Relaxed structures: I4/m Nb5Se4(110) on F-43m BeSe(110)

3 cells of Nb5Se4(110) on 4 of BeSe(110), with [1-1-3] along [1-1-1]; the film is strained by +4.1% and −0.2% in the plane and −1.1% along its normal. The learned potential PET-MAD placed the film on the substrate, for up to three pairs of terminations. DFT then relaxed up to 6 Å on each side of the interface, with the rest of the substrate held and the rest of the film rigid, and the same atoms of each slab alone.

The interface (40 Be, 30 Nb and 64 Se atoms), relaxed in r2SCAN+rVV10:
134
Lattice="7.291 5.1555 0 -7.291 5.1555 0 0 0 44.8" pbc="T T F"
Se 0.002 1.208 7.07
Se -3.643 6.363 7.07
Se 0.002 6.363 7.07
Se 3.648 6.363 7.07
Be -1.821 2.209 7.618
Be 1.825 2.209 7.618
Be -1.821 7.365 7.618
Be 1.825 7.365 7.618
Be 0.003 0.011 8.948
Be -3.643 5.167 8.948
Be 0.003 5.167 8.948
Be 3.648 5.167 8.948
Se -5.467 3.871 9.01
Se -1.821 3.871 9.01
Se 1.824 3.871 9.01
Se 5.47 3.871 9.01
Se 0.001 1.28 10.817
Be -1.821 2.573 10.839
Be 1.824 2.573 10.839
Se -3.645 6.436 10.817
Se 0.001 6.436 10.817
Se 3.646 6.436 10.817
Be -1.821 7.729 10.839
Be 1.824 7.729 10.839
Be 0 0 12.638
Se -5.468 3.867 12.638
Se -1.823 3.867 12.638
Se 1.823 3.867 12.638
Se 5.468 3.867 12.638
Be -3.646 5.155 12.638
Be 0 5.155 12.638
Be 3.645 5.155 12.638
Se 0 1.289 14.461
Be -1.823 2.578 14.461
Be 1.823 2.578 14.461
Se -3.646 6.444 14.461
Se 0 6.444 14.461
Se 3.645 6.444 14.461
Be -1.823 7.733 14.461
Be 1.823 7.733 14.461
Be 0 0 16.284
Se -5.468 3.867 16.284
Se -1.823 3.867 16.284
Se 1.823 3.867 16.284
Se 5.468 3.867 16.284
Be -3.646 5.155 16.284
Be 0 5.155 16.284
Be 3.645 5.155 16.284
Se 0 1.289 18.107
Be -1.823 2.578 18.107
Be 1.823 2.578 18.107
Se -3.646 6.444 18.107
Se 0 6.444 18.107
Se 3.645 6.444 18.107
Be -1.823 7.733 18.107
Be 1.823 7.733 18.107
Se -1.836 3.87 19.916
Se 1.824 3.863 19.936
Se 5.463 3.868 19.907
Be 0 5.148 19.912
Be -3.653 5.164 19.946
Be 3.639 5.162 19.929
Be -0.003 10.306 19.908
Se 1.823 9.014 19.954
Se -0.026 1.332 21.707
Se 0.009 6.46 21.735
Be -1.832 7.734 21.732
Be -1.856 2.62 21.773
Be 1.825 2.564 21.771
Se 3.63 6.446 21.793
Se -3.646 6.452 21.784
Be 1.824 7.744 21.822
Be -0.041 10.052 23.141
Be -0.037 4.859 23.181
Be 3.667 4.827 23.264
Se -1.823 3.814 23.599
Be -3.596 5.1 23.563
Se -1.787 8.917 23.566
Se 1.781 3.78 23.664
Se -5.495 3.929 23.652
Se -3.552 6.146 25.895
Se -3.414 2.659 26.216
Se 3.881 4.521 26.231
Nb 1.833 2.852 26.502
Nb -5.487 4.296 26.516
Nb 1.759 6.177 26.603
Se -0.264 4.475 26.732
Se -0.287 7.848 26.703
Se -0.128 1.013 26.785
Nb -2.594 4.507 27.942
Nb -2.597 7.81 27.938
Nb 4.847 6.179 28.029
Nb -4.839 6.161 28.496
Nb 2.517 4.456 28.581
Nb 2.526 7.873 28.586
Nb 0.154 6.171 28.825
Nb 0.164 9.553 28.842
Nb 0.165 2.771 28.851
Se -2.303 2.759 30.012
Se 4.98 4.412 29.993
Se -2.349 6.164 30.006
Nb 2.967 2.725 30.695
Nb -4.323 4.444 30.695
Nb 2.967 6.162 30.695
Se 0.875 1.015 30.828
Se 0.875 4.452 30.828
Se 0.875 7.889 30.828
Se -3.255 4.436 33.065
Se 4.036 6.155 33.065
Se -3.255 7.873 33.065
Nb 1.944 4.441 33.205
Nb -5.347 6.16 33.205
Nb 1.944 7.878 33.205
Se -0.046 2.721 33.846
Se -0.046 6.158 33.846
Se -0.046 9.595 33.846
Nb -2.506 2.721 35.025
Nb 4.785 4.439 35.025
Nb -2.506 6.158 35.025
Nb 2.392 2.725 35.333
Nb -4.899 4.444 35.333
Nb 2.392 6.162 35.333
Nb 0.112 1.003 35.886
Nb 0.112 4.44 35.886
Nb 0.112 7.877 35.886
Se -2.163 4.438 37.13
Se 5.128 6.156 37.13
Se -2.163 7.875 37.13
Nb 3.123 4.438 37.287
Nb -4.168 6.156 37.287
Nb 3.123 7.875 37.287
Se 1.081 2.719 37.74
Se -6.21 4.438 37.74
Se 1.081 6.156 37.74

The strained slab of I4/m Nb5Se4(110) alone (30 Nb and 24 Se atoms), relaxed in r2SCAN+rVV10:
54
Lattice="7.291 5.1555 0 -7.291 5.1555 0 0 0 25.6" pbc="T T F"
Se -3.553 2.764 6.962
Se 3.738 4.481 6.962
Se -3.552 6.2 6.962
Se -0.316 1.046 7.535
Nb 1.701 2.761 7.458
Nb -5.59 4.484 7.459
Se -0.313 4.482 7.538
Nb 1.701 6.2 7.457
Se -0.313 7.92 7.538
Nb -2.62 4.483 8.807
Nb 4.672 6.2 8.806
Nb -2.62 7.918 8.807
Nb 2.466 4.482 9.424
Nb -4.823 6.2 9.427
Nb 2.466 7.918 9.424
Nb 0.115 2.762 9.667
Nb 0.116 6.202 9.666
Nb 0.116 9.643 9.667
Se -2.371 2.763 10.846
Se 4.92 4.482 10.846
Se -2.37 6.2 10.848
Nb 2.925 2.761 11.551
Nb -4.366 4.48 11.551
Nb 2.925 6.198 11.551
Se 0.833 1.052 11.684
Se 0.833 4.489 11.684
Se 0.833 7.926 11.684
Se -3.297 4.473 13.921
Se 3.994 6.191 13.921
Se -3.297 7.91 13.921
Nb 1.902 4.478 14.061
Nb -5.389 6.196 14.061
Nb 1.902 7.915 14.061
Se -0.088 2.757 14.702
Se -0.088 6.194 14.702
Se -0.088 9.632 14.702
Nb -2.549 2.757 15.881
Nb 4.742 4.476 15.881
Nb -2.549 6.194 15.881
Nb 2.349 2.762 16.19
Nb -4.942 4.48 16.19
Nb 2.349 6.199 16.19
Nb 0.07 1.04 16.742
Nb 0.07 4.477 16.742
Nb 0.07 7.914 16.742
Se -2.206 4.474 17.986
Se 5.085 6.192 17.986
Se -2.206 7.911 17.986
Nb 3.08 4.474 18.143
Nb -4.21 6.193 18.143
Nb 3.08 7.911 18.143
Se 1.039 2.756 18.596
Se -6.252 4.474 18.596
Se 1.039 6.193 18.596
